Relaxed crystal structures

MgZn3S4 (P-43m), relaxed in r2SCAN+rVV10:
{"group": "P-43m", "cell": {"a": 5.439}, "sites": [["Mg", "1a", 0, 0, 0], ["Zn", "3c", 0, 0.5, 0.5], ["S", "4e", 0.2563, 0.2563, 0.2563]]}

ZnS (F-43m), relaxed in r2SCAN+rVV10:
{"group": "F-43m", "cell": {"a": 5.369}, "sites": [["Zn", "4a", 0, 0, 0], ["S", "4c", 0.25, 0.25, 0.25]]}
